Relaxed structures: Fm-3m SrTe(100) on 4H SiC(11-20)

5 cells of SrTe(100) on 2 of SiC(11-20), with [031] along [0001]; the film is strained by +0.8% and −4.7% in the plane and +0.8% along its normal. The learned potential PET-MAD placed the film on the substrate, for up to three pairs of terminations. DFT then relaxed up to 6 Å on each side of the interface, with the rest of the substrate held and the rest of the film rigid, and the same atoms of each slab alone.

The interface (96 C, 96 Si, 30 Sr and 30 Te atoms), relaxed in r2SCAN+rVV10:
252
Lattice="0 10.0628 0 -10.6485 0 0 0 0 50.4" pbc="T T F"
C -8.004 1.851 6.975
C -2.679 1.851 6.975
C -7.97 6.88 6.98
C -2.646 6.88 6.98
C -9.747 4.351 7.057
C -4.423 4.351 7.057
C -6.23 9.383 7.058
C -0.906 9.383 7.058
Si -7.798 0.123 7.217
Si -2.474 0.123 7.217
Si -9.568 2.62 7.245
Si -4.244 2.62 7.245
Si -8.181 5.153 7.221
Si -2.856 5.153 7.221
Si -6.407 7.652 7.247
Si -1.083 7.652 7.247
C -5.346 1.866 8.513
C -0.022 1.866 8.513
Si -7.104 2.509 8.466
Si -1.78 2.509 8.466
C -7.098 4.388 8.511
C -1.774 4.388 8.511
Si -5.347 5.022 8.492
Si -0.023 5.022 8.492
C -10.628 6.898 8.514
C -5.304 6.898 8.514
Si -8.872 7.544 8.467
Si -3.547 7.544 8.467
C -8.879 9.423 8.511
C -3.555 9.423 8.511
Si -10.631 10.053 8.494
Si -5.307 10.053 8.494
C -7.984 1.886 10.051
C -2.659 1.886 10.051
Si -9.764 2.518 10.082
Si -4.44 2.518 10.082
C -9.777 4.41 10.063
C -4.453 4.41 10.063
Si -8 5.029 10.078
Si -2.675 5.029 10.078
C -7.991 6.919 10.05
C -2.666 6.919 10.05
Si -6.21 7.549 10.082
Si -0.886 7.549 10.082
C -6.199 9.441 10.066
C -0.874 9.441 10.066
Si -7.976 10.06 10.078
Si -2.652 10.06 10.078
C -5.327 1.882 11.602
C -0.003 1.882 11.602
Si -7.102 2.513 11.596
Si -1.778 2.513 11.596
C -7.101 4.406 11.599
C -1.777 4.406 11.599
Si -5.327 5.027 11.602
Si -0.003 5.027 11.602
C -10.647 6.913 11.602
C -5.323 6.913 11.602
Si -8.872 7.545 11.596
Si -3.548 7.545 11.596
C -8.872 9.437 11.6
C -3.548 9.437 11.6
Si -10.646 10.059 11.602
Si -5.322 10.059 11.602
C -7.986 1.884 13.136
C -2.662 1.884 13.136
Si -9.761 2.515 13.136
Si -4.437 2.515 13.136
C -9.761 4.407 13.136
C -4.437 4.407 13.136
Si -7.986 5.03 13.136
Si -2.662 5.03 13.136
C -7.986 6.916 13.136
C -2.662 6.916 13.136
Si -6.212 7.546 13.136
Si -0.887 7.546 13.136
C -6.212 9.438 13.136
C -0.887 9.438 13.136
Si -7.986 10.062 13.136
Si -2.662 10.062 13.136
C -5.324 1.884 14.673
C 0 1.884 14.673
Si -7.099 2.515 14.673
Si -1.775 2.515 14.673
C -7.099 4.407 14.673
C -1.775 4.407 14.673
Si -5.324 5.03 14.673
Si 0 5.03 14.673
C -5.324 6.916 14.673
C 0 6.916 14.673
Si -8.874 7.546 14.673
Si -3.549 7.546 14.673
C -8.874 9.438 14.673
C -3.549 9.438 14.673
Si -5.324 10.062 14.673
Si 0 10.062 14.673
C -7.986 1.884 16.21
C -2.662 1.884 16.21
Si -9.761 2.515 16.21
Si -4.437 2.515 16.21
C -9.761 4.407 16.21
C -4.437 4.407 16.21
Si -7.986 5.03 16.21
Si -2.662 5.03 16.21
C -7.986 6.916 16.21
C -2.662 6.916 16.21
Si -6.212 7.546 16.21
Si -0.887 7.546 16.21
C -6.212 9.438 16.21
C -0.887 9.438 16.21
Si -7.986 10.062 16.21
Si -2.662 10.062 16.21
C -5.324 1.884 17.747
C 0 1.884 17.747
Si -7.099 2.515 17.747
Si -1.775 2.515 17.747
C -7.099 4.407 17.747
C -1.775 4.407 17.747
Si -5.324 5.03 17.747
Si 0 5.03 17.747
C -5.324 6.916 17.747
C 0 6.916 17.747
Si -8.874 7.546 17.747
Si -3.549 7.546 17.747
C -8.874 9.438 17.747
C -3.549 9.438 17.747
Si -5.324 10.062 17.747
Si 0 10.062 17.747
C -7.984 1.881 19.303
C -2.663 1.882 19.286
Si -9.759 2.51 19.302
Si -4.442 2.507 19.291
C -9.757 4.404 19.294
C -4.429 4.398 19.276
Si -7.984 5.017 19.294
Si -2.653 5.025 19.28
C -7.99 6.907 19.283
C -2.661 6.911 19.273
Si -6.221 7.539 19.276
Si -0.885 7.548 19.283
C -6.222 9.43 19.277
C -0.884 9.443 19.302
Si -7.997 10.06 19.295
Si -2.659 10.06 19.282
C -5.324 1.874 20.833
Si -1.756 2.518 20.807
C -7.1 4.393 20.835
C -1.762 4.407 20.806
Si -10.638 5.032 20.834
Si -5.326 5.018 20.791
C -5.349 6.909 20.805
C -0.015 6.921 20.815
Si -8.889 7.54 20.806
Si -3.575 7.548 20.778
C -8.876 9.434 20.835
C -3.547 9.44 20.812
Si -5.329 10.056 20.792
Si -10.646 0.008 20.856
C -10.63 1.893 20.853
Si -7.105 2.5 20.863
C -4.372 4.348 22.327
C -2.663 6.897 22.321
C -6.266 9.384 22.342
C -7.995 1.851 22.448
C -2.663 1.868 22.363
Si -4.425 2.474 22.404
C -9.72 4.388 22.409
Si -7.959 4.982 22.433
Si -2.63 5.023 22.366
C -8.005 6.866 22.373
Si -6.252 7.506 22.386
Si -0.917 7.569 22.367
C -0.894 9.448 22.421
Si -8.019 10.035 22.425
Si -2.644 10.054 22.384
Si -9.759 2.503 22.462
Si -5.188 0.074 23.588
Si -1.593 2.646 23.643
Si -5.449 5.081 23.582
Si -9.126 7.618 23.631
Si -3.788 7.634 23.558
C -1.698 4.4 23.818
Si -0.07 5.149 23.789
C -5.332 6.819 23.824
C -3.602 9.364 23.821
C -5.28 1.8 23.907
Si -6.96 2.509 23.9
C -7.008 4.314 23.884
C -0.1 6.932 23.869
C -8.925 9.348 23.883
Si -10.601 0.052 23.966
C -0.016 1.883 23.975
Sr -1.923 6.578 26.257
Te -7.487 1.783 26.449
Te -0.905 9.634 26.407
Sr -4.129 0.744 26.459
Te -9.456 5.596 26.52
Sr -0.02 2.664 26.628
Sr -6.32 4.853 26.668
Sr -8.288 8.759 26.659
Te -3.242 3.726 26.797
Te -5.163 7.859 26.949
Te -1.995 6.721 29.917
Te -4.149 0.705 29.984
Sr -7.334 1.693 29.978
Te -10.547 2.662 29.978
Sr -3.122 3.725 30.026
Te -6.344 4.72 30.024
Sr -9.518 5.696 29.982
Te -8.448 8.739 29.97
Sr -0.989 9.725 29.989
Sr -5.19 7.737 30.086
Sr -4.168 0.684 33.342
Te -7.362 1.691 33.342
Sr -10.557 2.697 33.342
Te -3.103 3.703 33.342
Sr -6.298 4.71 33.342
Te -9.492 5.716 33.342
Sr -2.038 6.722 33.342
Te -5.233 7.728 33.342
Sr -8.427 8.735 33.342
Te -0.973 9.741 33.342
Te -4.168 0.684 36.707
Sr -7.362 1.691 36.707
Te -10.557 2.697 36.707
Sr -3.103 3.703 36.707
Te -6.298 4.71 36.707
Sr -9.492 5.716 36.707
Te -2.038 6.722 36.707
Sr -5.233 7.728 36.707
Te -8.427 8.735 36.707
Sr -0.973 9.741 36.707
Te -7.357 1.693 40.027
Te -3.098 3.705 40.027
Te -9.487 5.718 40.027
Te -5.227 7.73 40.027
Te -0.968 9.743 40.027
Sr -4.16 0.684 40.074
Sr -10.549 2.697 40.074
Sr -6.29 4.709 40.074
Sr -2.03 6.722 40.074
Sr -8.419 8.734 40.074
Sr -7.354 1.692 43.298
Sr -3.095 3.705 43.298
Sr -9.484 5.717 43.298
Sr -5.225 7.73 43.298
Sr -0.965 9.742 43.298
Te -4.16 0.687 43.438
Te -10.549 2.699 43.438
Te -6.29 4.712 43.438
Te -2.031 6.724 43.438
Te -8.42 8.737 43.438

The strained slab of Fm-3m SrTe(100) alone (30 Sr and 30 Te atoms), relaxed in r2SCAN+rVV10:
60
Lattice="0 10.0628 0 -10.6485 0 0 0 0 30.24" pbc="T T F"
Te -7.366 1.658 6.708
Te -3.108 3.672 6.708
Te -9.497 5.685 6.707
Te -5.238 7.696 6.708
Te -0.978 9.708 6.709
Sr -4.172 0.652 6.845
Sr -10.563 2.665 6.845
Sr -6.302 4.676 6.845
Sr -2.044 6.689 6.845
Sr -8.432 8.702 6.844
Te -4.176 0.651 10.114
Sr -7.37 1.658 10.067
Te -10.564 2.664 10.116
Sr -3.11 3.668 10.068
Te -6.305 4.676 10.115
Sr -9.501 5.682 10.066
Te -2.047 6.689 10.115
Sr -5.242 7.695 10.069
Te -8.434 8.702 10.115
Sr -0.98 9.707 10.069
Sr -4.179 0.651 13.436
Te -7.374 1.657 13.436
Sr -10.569 2.663 13.436
Te -3.115 3.67 13.436
Sr -6.309 4.676 13.436
Te -9.504 5.682 13.436
Sr -2.05 6.689 13.436
Te -5.244 7.695 13.436
Sr -8.439 8.701 13.436
Te -0.985 9.707 13.436
Te -4.179 0.651 16.801
Sr -7.374 1.657 16.801
Te -10.569 2.663 16.801
Sr -3.115 3.67 16.801
Te -6.309 4.676 16.801
Sr -9.504 5.682 16.801
Te -2.05 6.689 16.801
Sr -5.244 7.695 16.801
Te -8.439 8.701 16.801
Sr -0.985 9.707 16.801
Te -7.368 1.659 20.121
Te -3.109 3.671 20.121
Te -9.498 5.684 20.121
Te -5.239 7.697 20.121
Te -0.979 9.709 20.121
Sr -4.172 0.65 20.168
Sr -10.561 2.663 20.168
Sr -6.301 4.676 20.168
Sr -2.042 6.688 20.168
Sr -8.431 8.701 20.168
Sr -7.366 1.659 23.393
Sr -3.107 3.671 23.393
Sr -9.496 5.684 23.393
Sr -5.236 7.696 23.393
Sr -0.977 9.709 23.393
Te -4.172 0.653 23.533
Te -10.561 2.666 23.533
Te -6.301 4.678 23.533
Te -2.042 6.691 23.533
Te -8.431 8.704 23.533
